Relaxed structures from a DFT study of interstitial Ni at the threading mixed (a+c) dislocation in GaN (P63mc)

They can include metastable forms and reference structures, such as a clean host or a free molecule. Learned potentials proposed many of the starting structures, and made any amorphous part.

The defect in the dipole's cell (Ga336N336Ni, charge +1, net moment 1 μB), relaxed in r2SCAN:
673
Lattice="19.2073 -19.3712 2.4399 18.9034 19.3712 -3.2153 0 0 10.3674" pbc="T T T"
N 21.717 9.213 -1.765
N 16.974 11.991 -1.832
N 23.348 11.993 -1.779
N 20.186 11.982 -1.733
N 15.557 14.827 -1.7
N 18.772 14.765 -1.607
N 21.949 14.76 -1.61
Ga 28.034 7.461 -1.499
Ga 13.683 10.156 -1.541
Ga 15.299 7.288 -1.376
Ga 26.45 10.168 -1.364
N 20.66 17.537 -1.394
N 17.492 17.57 -1.376
Ga 16.904 10.111 -1.254
Ga 15.363 12.927 -1.257
Ga 24.913 7.425 -1.195
Ga 23.305 10.157 -1.168
Ga 24.947 12.917 -1.173
Ga 26.617 4.715 -1.119
Ga 18.551 7.348 -1.133
Ga 21.76 7.387 -1.079
Ga 20.124 10.129 -1.131
Ga 18.596 12.893 -1.09
Ga 21.791 12.905 -1.067
Ga 20.334 4.613 -0.914
Ga 23.508 4.648 -0.938
Ga 17.218 15.698 -0.918
Ga 20.399 15.673 -0.898
Ga 28.591 2.074 -0.768
Ga 25.454 1.913 -0.7
Ga 19.123 18.457 -0.666
Ga 35.378 0.997 -0.573
Ga 19.138 1.825 -0.632
Ga 22.297 1.866 -0.643
Ga 30.339 -0.538 -0.512
Ga 32.243 1.242 -0.531
Ga 24.206 -0.889 -0.354
Ga 27.349 -0.813 -0.375
N 32.558 4.765 -0.359
N 7.085 4.639 -0.278
Ga 12.854 0.542 -0.128
Ga 34.176 3.785 -0.082
N 10.361 4.577 -0.111
N 8.86 7.388 -0.072
Ga 9.892 0.845 0.035
N 31.331 -4.419 0.128
Ga 3.59 0.924 0.073
Ga 6.748 0.916 0.05
N 10.515 10.191 0.078
Ga 29.487 -3.596 0.163
N 12.121 7.324 0.218
Ga 16.783 -3.797 0.307
Ga 5.453 3.697 0.271
Ga 8.662 3.666 0.334
N 29.557 4.795 0.29
N 13.727 4.409 0.407
N 27.979 7.471 0.439
N 13.722 10.182 0.431
Ga 7.209 6.465 0.45
Ga 11.934 3.576 0.559
Ga 10.43 6.412 0.637
N 15.331 7.288 0.597
N 26.407 10.185 0.579
Ga 31.274 -6.327 0.72
N 12.201 -4.771 0.724
Ga 31.185 4.068 0.749
N 16.922 10.126 0.711
N 15.379 12.967 0.707
Ga 15.393 -6.584 0.828
N 26.6 4.684 0.823
N 18.568 7.333 0.83
N 24.894 7.416 0.751
N 20.12 10.136 0.825
N 23.283 10.167 0.782
N 24.9 12.948 0.775
N 10.643 -7.436 0.886
N 17.128 4.509 0.926
Ga 29.605 6.613 0.895
N 21.762 7.376 0.875
Ga 12.078 9.202 0.862
N 18.581 12.917 0.869
N 21.759 12.929 0.886
N 20.362 4.583 1.046
N 23.523 4.623 1.013
Ga 13.676 6.29 1.02
N 17.149 15.727 1.035
Ga 13.842 -9.265 1.074
N 33.535 -1.656 1.088
Ga 28.018 9.278 1.066
Ga 13.688 12.055 1.088
N 20.344 15.708 1.055
N 7.555 -7.386 1.242
Ga 13.842 -4.057 1.181
N 28.654 1.995 1.174
Ga 15.279 9.175 1.2
Ga 12.275 -6.58 1.334
N 9.231 -4.665 1.271
N 16.009 1.642 1.346
N 19.165 1.784 1.327
N 22.328 1.835 1.314
N 25.492 1.877 1.257
Ga 26.502 6.532 1.32
Ga 24.882 9.249 1.349
N 19.07 18.497 1.285
Ga 33.228 -3.532 1.356
N 30.314 -0.562 1.417
N 35.372 1.037 1.384
N 32.246 1.318 1.39
Ga 28.19 3.825 1.424
Ga 16.954 6.402 1.408
Ga 18.515 9.199 1.418
Ga 16.943 11.978 1.388
Ga 10.692 -9.234 1.504
N 6.174 -4.607 1.508
Ga 23.371 6.48 1.523
Ga 21.722 9.225 1.466
Ga 20.17 11.974 1.493
Ga 23.349 11.991 1.455
Ga 15.456 14.797 1.477
N 11.207 -1.983 1.563
N 21.066 -0.962 1.642
N 24.223 -0.922 1.6
N 27.345 -0.845 1.566
Ga 15.598 3.515 1.58
Ga 20.191 6.451 1.553
Ga 18.731 14.741 1.608
Ga 21.925 14.746 1.619
N 8.071 -1.848 1.691
N 14.761 -1.363 1.698
N 17.894 -1.054 1.711
Ga 18.806 3.655 1.74
Ga 25.13 3.735 1.681
Ga 9.167 -6.501 1.785
N 4.916 -1.831 1.778
Ga 35.191 -0.845 1.814
N 12.835 0.572 1.801
Ga 21.993 3.699 1.764
N 34.144 3.858 1.85
Ga 17.467 17.539 1.844
Ga 20.632 17.516 1.831
Ga 10.835 -3.819 1.851
N 22.998 -3.71 1.907
N 26.181 -3.673 1.901
Ga 32.129 -0.61 1.923
N 19.853 -3.748 2
N 3.609 0.945 2.027
N 6.769 0.942 2.004
N 9.906 0.886 1.986
Ga 23.958 0.952 2.028
Ga 27.141 1.036 1.98
Ga 30.348 1.415 2.045
N 23.075 -14.726 2.132
N 24.797 -6.468 2.132
Ga 7.779 -3.705 2.143
N 29.442 -3.584 2.116
Ga 17.665 0.833 2.095
Ga 20.797 0.913 2.064
N 19.907 -14.717 2.208
N 24.824 -11.977 2.245
N 23.259 -9.232 2.244
N 21.608 -6.49 2.166
N 16.759 -3.881 2.243
Ga 14.655 0.58 2.245
Ga 33.857 2.009 2.185
N 5.474 3.719 2.229
N 21.628 -11.983 2.27
N 26.474 -9.216 2.294
N 28.034 -6.441 2.252
Ga 4.653 -3.689 2.274
Ga 25.849 -1.794 2.327
Ga 29.002 -1.675 2.264
N 8.693 3.701 2.297
N 16.782 -14.659 2.406
N 18.47 -11.971 2.437
N 20.084 -9.25 2.351
N 18.463 -6.54 2.36
Ga 19.54 -1.882 2.422
Ga 22.692 -1.84 2.353
Ga 12.881 -1.397 2.404
Ga 9.716 -0.999 2.39
N 7.228 6.481 2.41
Ga 16.385 -2.034 2.524
Ga 3.375 -0.92 2.515
Ga 6.539 -0.927 2.464
N 11.968 3.601 2.518
Ga 19.638 -18.442 2.562
N 16.93 -9.259 2.617
Ga 24.617 -4.593 2.613
N 31.072 3.757 2.568
N 10.466 6.431 2.604
Ga 21.486 -15.68 2.741
N 31.325 -6.321 2.682
Ga 21.463 -4.626 2.663
Ga 27.82 -4.542 2.652
Ga 11.57 1.704 2.716
Ga 8.396 1.821 2.731
Ga 5.227 1.852 2.725
N 15.329 -11.942 2.76
Ga 23.218 -7.378 2.818
N 15.333 -6.559 2.766
Ga 18.373 -4.685 2.844
Ga 2.064 1.85 2.759
N 29.544 6.547 2.83
N 12.114 9.199 2.836
Ga 18.35 -15.665 2.865
Ga 20.063 -12.915 2.95
Ga 23.221 -12.91 2.854
Ga 21.688 -10.156 2.93
Ga 24.862 -10.136 2.896
Ga 20.076 -7.413 2.937
Ga 26.416 -7.348 2.861
Ga 7.104 4.611 2.945
Ga 32.68 4.697 2.882
Ga 28.074 -10.125 3.019
N 13.783 -9.24 3.013
N 13.722 -3.775 2.999
N 13.737 6.302 2.998
N 27.969 9.246 3.006
Ga 18.546 -10.163 3.117
Ga 29.655 -7.297 3.109
Ga 10.365 4.533 3.102
Ga 8.845 7.368 3.147
N 13.699 12.093 3.061
Ga 16.938 -12.883 3.19
N 12.2 -11.897 3.208
Ga 16.96 -7.44 3.229
N 15.306 9.182 3.171
N 12.212 -6.526 3.273
Ga 15.311 -4.72 3.322
Ga 31.27 -4.449 3.294
N 33.086 -3.566 3.3
N 26.451 6.484 3.264
N 24.855 9.23 3.295
Ga 10.465 10.168 3.293
Ga 15.409 -10.142 3.449
N 10.636 -9.207 3.444
N 28.104 3.727 3.364
N 16.978 6.385 3.373
Ga 12.08 7.299 3.427
N 18.526 9.2 3.38
N 21.715 9.215 3.419
N 16.956 12.007 3.355
N 23.347 11.993 3.405
N 15.539 3.525 3.519
Ga 29.687 4.755 3.509
N 20.18 6.43 3.509
N 23.339 6.449 3.473
N 20.181 11.983 3.451
N 15.541 14.872 3.46
Ga 13.826 -12.803 3.603
N 25.069 3.685 3.627
Ga 13.758 4.42 3.64
Ga 13.672 10.173 3.632
N 18.779 14.765 3.568
N 21.952 14.759 3.571
Ga 13.836 -7.442 3.669
N 9.106 -6.461 3.727
N 18.765 3.625 3.698
N 21.945 3.659 3.718
Ga 28.037 7.457 3.681
N 10.736 -3.735 3.786
N 35.138 -0.818 3.758
N 32.113 -0.608 3.849
Ga 15.295 7.294 3.806
Ga 26.451 10.166 3.818
N 20.67 17.538 3.787
N 17.518 17.583 3.804
Ga 12.264 -10.103 3.874
N 27.082 0.997 3.942
Ga 16.896 10.121 3.927
Ga 15.343 12.963 3.913
Ga 12.35 -4.725 3.97
N 17.616 0.793 4.044
N 20.745 0.865 4.018
N 23.9 0.905 3.985
N 30.282 1.263 3.992
Ga 18.548 7.352 4.05
Ga 24.913 7.424 3.988
Ga 23.305 10.157 4.015
Ga 24.947 12.917 4.01
Ga 10.709 -7.413 4.131
N 7.708 -3.656 4.088
N 33.824 2.074 4.136
Ga 17.081 4.559 4.138
Ga 26.62 4.714 4.06
Ga 21.758 7.388 4.104
Ga 20.122 10.131 4.052
Ga 18.592 12.895 4.092
Ga 21.79 12.905 4.116
N 4.593 -3.649 4.224
N 28.876 -1.733 4.198
N 14.617 0.553 4.177
Ga 23.506 4.651 4.245
N 22.632 -1.889 4.307
N 25.784 -1.842 4.285
Ga 33.502 -1.737 4.306
N 12.825 -1.322 4.339
N 9.654 -0.946 4.348
Ga 20.332 4.615 4.269
Ga 17.249 15.71 4.25
Ga 20.407 15.675 4.282
N 19.485 -1.937 4.376
N 6.477 -0.88 4.418
Ga 28.615 2.066 4.412
N 19.647 -18.417 4.517
Ga 7.58 -7.384 4.484
Ga 9.261 -4.689 4.515
N 16.38 -2.113 4.474
N 3.318 -0.878 4.467
Ga 22.291 1.87 4.541
Ga 25.447 1.924 4.482
Ga 19.143 18.462 4.518
N 21.392 -4.672 4.613
N 24.535 -4.639 4.569
N 27.651 -4.639 4.595
Ga 35.349 0.977 4.599
Ga 32.174 1.233 4.602
Ga 15.984 1.718 4.568
Ga 19.134 1.828 4.552
N 21.498 -15.66 4.694
Ga 6.166 -4.621 4.744
Ga 30.347 -0.655 4.682
N 11.505 1.79 4.673
N 2.009 1.89 4.711
N 5.18 1.893 4.679
N 8.354 1.87 4.687
N 18.347 -15.64 4.813
N 23.226 -12.897 4.807
N 23.186 -7.402 4.772
N 26.399 -7.379 4.823
N 18.287 -4.744 4.787
Ga 11.154 -2.069 4.798
Ga 24.179 -0.882 4.829
Ga 27.297 -0.779 4.793
N 32.606 4.82 4.813
N 20.051 -12.904 4.898
N 21.668 -10.159 4.88
N 24.86 -10.139 4.853
N 20.024 -7.437 4.883
Ga 8.039 -1.88 4.918
Ga 14.731 -1.281 4.936
Ga 17.87 -0.991 4.934
Ga 21.033 -0.921 4.87
N 7.085 4.641 4.906
N 28.091 -10.133 4.984
Ga 4.888 -1.851 5.006
N 16.906 -12.866 5.131
N 18.507 -10.167 5.061
N 29.661 -7.34 5.081
Ga 22.942 -3.678 5.138
Ga 26.065 -3.641 5.144
Ga 29.067 -3.526 5.107
Ga 12.852 0.543 5.056
Ga 34.177 3.779 5.093
N 10.36 4.578 5.072
N 8.863 7.395 5.114
N 16.888 -7.473 5.171
N 30.865 -4.538 5.151
Ga 19.828 -3.709 5.235
Ga 9.89 0.845 5.219
Ga 6.745 0.915 5.234
Ga 18.115 -17.499 5.281
N 15.189 -4.812 5.259
Ga 3.585 0.923 5.255
N 10.525 10.21 5.267
Ga 19.961 -14.753 5.443
Ga 23.111 -14.753 5.362
N 15.352 -10.16 5.389
Ga 21.599 -6.466 5.399
Ga 24.763 -6.446 5.357
N 12.122 7.327 5.402
N 13.762 -12.839 5.54
Ga 21.657 -11.994 5.504
Ga 24.832 -11.988 5.472
Ga 23.26 -9.225 5.474
Ga 26.452 -9.216 5.518
Ga 27.968 -6.418 5.481
Ga 16.777 -3.796 5.491
Ga 5.452 3.697 5.455
Ga 8.662 3.666 5.518
N 29.537 4.83 5.451
Ga 16.864 -14.706 5.649
Ga 20.11 -9.242 5.588
N 13.76 -7.479 5.609
Ga 18.482 -6.51 5.601
N 13.725 4.41 5.589
Ga 7.211 6.468 5.635
N 27.972 7.483 5.621
N 13.735 10.173 5.608
Ga 18.525 -11.987 5.677
Ga 11.933 3.577 5.743
N 12.201 -10.135 5.813
Ga 10.431 6.414 5.821
N 15.334 7.284 5.779
N 26.404 10.189 5.762
Ga 16.98 -9.264 5.858
Ga 31.201 -6.318 5.879
N 12.2 -4.771 5.907
Ga 31.202 4.207 5.86
N 24.893 7.418 5.934
N 16.927 10.121 5.893
N 15.407 12.978 5.886
Ga 15.402 -11.967 5.998
Ga 15.391 -6.584 6.012
N 26.596 4.692 6.003
N 18.569 7.331 6.013
Ga 12.084 9.204 6.045
N 20.123 10.133 6.008
N 23.283 10.167 5.965
N 24.901 12.95 5.958
N 10.642 -7.436 6.069
N 17.129 4.507 6.109
Ga 29.597 6.639 6.074
N 21.762 7.375 6.058
N 18.595 12.918 6.053
N 21.764 12.929 6.069
N 20.363 4.582 6.229
N 23.523 4.625 6.196
Ga 13.677 6.289 6.203
Ga 28.016 9.288 6.25
N 17.234 15.739 6.21
N 20.373 15.711 6.237
Ga 13.842 -9.265 6.256
N 33.614 -1.541 6.271
Ga 13.735 12.021 6.275
N 7.554 -7.387 6.426
Ga 13.84 -4.057 6.365
Ni 31.01 -3.14 6.419
N 25.507 1.889 6.441
N 28.726 2.014 6.374
Ga 15.287 9.165 6.384
Ga 12.273 -11.926 6.45
Ga 12.274 -6.58 6.517
N 9.231 -4.665 6.455
N 30.537 -1.176 6.526
N 16.01 1.641 6.53
N 19.167 1.783 6.511
N 22.334 1.837 6.498
Ga 26.5 6.538 6.504
Ga 24.882 9.251 6.532
N 19.089 18.504 6.47
N 35.386 1.068 6.558
N 32.194 1.33 6.558
Ga 28.19 3.847 6.59
Ga 16.956 6.399 6.592
Ga 18.52 9.194 6.602
Ga 21.723 9.223 6.65
Ga 16.963 11.967 6.568
Ga 23.353 11.99 6.639
Ga 10.691 -9.235 6.686
N 6.175 -4.608 6.691
Ga 33.418 -3.377 6.71
N 11.207 -1.983 6.747
N 27.35 -0.792 6.744
Ga 20.192 6.45 6.736
Ga 23.37 6.481 6.707
Ga 20.179 11.97 6.677
Ga 15.627 14.772 6.717
N 21.067 -0.961 6.826
N 24.224 -0.916 6.783
Ga 15.602 3.513 6.765
Ga 18.782 14.74 6.8
Ga 21.942 14.744 6.804
N 8.072 -1.848 6.874
N 14.761 -1.363 6.881
N 17.894 -1.054 6.895
Ga 18.808 3.654 6.924
Ga 21.994 3.7 6.948
Ga 25.13 3.742 6.866
Ga 9.167 -6.501 6.968
Ga 10.834 -3.819 7.034
N 29.159 -3.476 7.048
N 4.92 -1.83 6.961
Ga 35.251 -0.798 7.007
N 12.835 0.573 6.985
N 34.133 3.855 7.028
Ga 17.495 17.546 7.036
Ga 20.646 17.517 7.018
N 22.987 -3.707 7.093
N 26.157 -3.666 7.103
N 18.055 -17.456 7.233
N 19.849 -3.747 7.185
Ga 32.15 -0.539 7.151
N 3.611 0.947 7.21
N 6.77 0.943 7.187
N 9.906 0.886 7.17
Ga 20.802 0.913 7.248
Ga 23.971 0.957 7.211
Ga 27.173 1.073 7.168
N 23.074 -14.727 7.316
N 24.796 -6.464 7.315
Ga 7.779 -3.705 7.326
Ga 17.666 0.833 7.279
N 19.905 -14.722 7.391
N 24.825 -11.976 7.43
N 23.26 -9.232 7.428
N 21.607 -6.49 7.35
N 16.758 -3.88 7.427
Ga 14.656 0.58 7.428
Ga 30.493 1.914 7.352
Ga 33.863 2.004 7.352
N 5.476 3.722 7.412
N 21.628 -11.984 7.454
N 20.086 -9.25 7.535
N 26.477 -9.213 7.479
N 18.464 -6.537 7.544
N 28.037 -6.421 7.45
Ga 4.655 -3.689 7.456
Ga 22.696 -1.836 7.539
Ga 25.856 -1.779 7.508
Ga 28.945 -1.646 7.494
N 8.693 3.703 7.481
N 16.785 -14.662 7.592
N 18.473 -11.971 7.621
Ga 19.541 -1.881 7.607
Ga 12.882 -1.397 7.588
Ga 9.717 -0.999 7.573
Ga 6.541 -0.926 7.647
N 7.232 6.488 7.594
Ga 19.626 -18.446 7.743
Ga 16.385 -2.033 7.708
Ga 3.382 -0.918 7.698
N 11.968 3.602 7.702
N 31.047 3.802 7.681
N 16.936 -9.252 7.8
Ga 21.46 -4.625 7.849
Ga 24.61 -4.588 7.805
N 10.467 6.433 7.787
Ga 21.485 -15.682 7.925
N 15.346 -11.923 7.94
N 31.386 -6.299 7.878
Ga 27.836 -4.529 7.889
Ga 11.571 1.704 7.9
Ga 8.397 1.822 7.915
Ga 2.069 1.854 7.942
Ga 5.229 1.855 7.908
Ga 18.347 -15.672 8.046
Ga 23.222 -12.91 8.038
Ga 23.22 -7.377 8.001
Ga 26.419 -7.344 8.042
N 15.335 -6.557 7.95
Ga 18.372 -4.683 8.028
N 29.543 6.55 8.013
N 12.123 9.198 8.018
Ga 20.064 -12.918 8.133
Ga 21.689 -10.156 8.114
Ga 24.864 -10.134 8.081
Ga 20.076 -7.413 8.12
Ga 7.106 4.615 8.128
Ga 32.692 4.683 8.081
Ga 28.081 -10.114 8.204
N 13.787 -9.236 8.196
N 13.722 -3.774 8.183
N 13.738 6.3 8.182
N 27.969 9.248 8.19
N 13.739 12.061 8.246
Ga 18.548 -10.163 8.301
Ga 29.684 -7.267 8.298
Ga 10.365 4.534 8.285
Ga 8.849 7.376 8.329
Ga 16.942 -12.884 8.373
N 12.208 -11.887 8.393
Ga 16.963 -7.436 8.412
N 26.45 6.485 8.448
N 15.315 9.172 8.357
N 12.213 -6.524 8.457
Ga 15.311 -4.718 8.506
N 28.104 3.738 8.537
N 24.856 9.23 8.479
Ga 10.484 10.181 8.476
Ga 15.417 -10.13 8.633
N 10.635 -9.203 8.628
Ga 31.706 -4.519 8.634
N 33.365 -3.479 8.616
N 16.982 6.381 8.557
Ga 12.082 7.298 8.611
N 18.533 9.194 8.563
N 15.54 3.523 8.704
Ga 29.668 4.782 8.728
N 20.183 6.427 8.693
N 23.34 6.447 8.657
Ga 13.85 -12.764 8.789
N 25.072 3.681 8.813
Ga 13.759 4.419 8.824
Ga 13.838 -7.439 8.853
N 9.107 -6.46 8.911
N 18.768 3.623 8.882
N 21.948 3.656 8.902
N 10.738 -3.735 8.969
N 35.18 -0.784 8.954
Ga 12.266 -10.094 9.057
N 32.135 -0.565 9.072
N 27.094 0.98 9.123
Ga 12.351 -4.724 9.154
N 17.619 0.791 9.228
N 20.75 0.863 9.202
N 23.907 0.899 9.167
N 30.322 1.369 9.178
Ga 10.71 -7.41 9.314
N 7.712 -3.655 9.271
N 33.855 2.088 9.301
Ga 17.083 4.556 9.323
N 4.603 -3.647 9.406
N 28.983 -1.76 9.442
N 14.619 0.551 9.361
N 22.653 -1.889 9.493
N 25.825 -1.842 9.463
Ga 33.554 -1.687 9.514
N 12.827 -1.323 9.523
N 9.656 -0.946 9.532
N 19.494 -1.938 9.561
N 6.481 -0.879 9.602
N 19.651 -18.411 9.699
Ga 7.581 -7.382 9.668
Ga 9.263 -4.688 9.699
N 16.384 -2.113 9.658
N 3.326 -0.876 9.651
N 21.419 -4.667 9.799
N 24.611 -4.625 9.762
Ga 15.987 1.716 9.752
N 21.499 -15.656 9.877
Ga 6.172 -4.621 9.928
N 27.901 -4.557 9.867
N 11.507 1.79 9.857
N 2.017 1.893 9.894
N 5.183 1.894 9.862
N 8.356 1.87 9.871
N 18.349 -15.629 9.995
N 23.229 -12.892 9.992
N 24.87 -10.128 10.037
N 23.202 -7.392 9.956
N 26.428 -7.354 10.004
N 18.298 -4.743 9.972
Ga 11.155 -2.069 9.982
N 20.052 -12.899 10.082
N 21.673 -10.154 10.064
N 20.03 -7.434 10.067
Ga 8.042 -1.88 10.102
Ga 14.734 -1.281 10.12
Ga 17.876 -0.993 10.118
Ga 21.046 -0.925 10.053
N 18.507 -10.166 10.245
N 28.104 -10.117 10.169
Ga 4.894 -1.851 10.191
N 16.901 -12.867 10.314
N 29.718 -7.3 10.264
Ga 22.983 -3.678 10.32
Ga 26.181 -3.634 10.314
N 16.89 -7.474 10.355
N 15.193 -4.812 10.443
Ga 19.843 -3.71 10.418
Ga 18.128 -17.483 10.466
Ga 23.113 -14.75 10.545
Ga 24.783 -6.438 10.542
Ga 19.963 -14.748 10.627
N 15.35 -10.166 10.575
Ga 21.608 -6.464 10.582
N 13.753 -12.857 10.73
Ga 21.659 -11.99 10.687
Ga 24.836 -11.981 10.656
Ga 23.266 -9.219 10.658
Ga 26.463 -9.202 10.702
Ga 28.009 -6.405 10.66
Ga 16.86 -14.708 10.831
Ga 20.111 -9.24 10.772
N 13.761 -7.479 10.792
Ga 18.485 -6.51 10.785
Ga 18.523 -11.987 10.861
N 12.201 -10.135 10.996
Ga 16.979 -9.267 11.043
Ga 15.398 -11.973 11.188
Ga 12.272 -11.923 11.637
N 18.074 -17.444 12.418
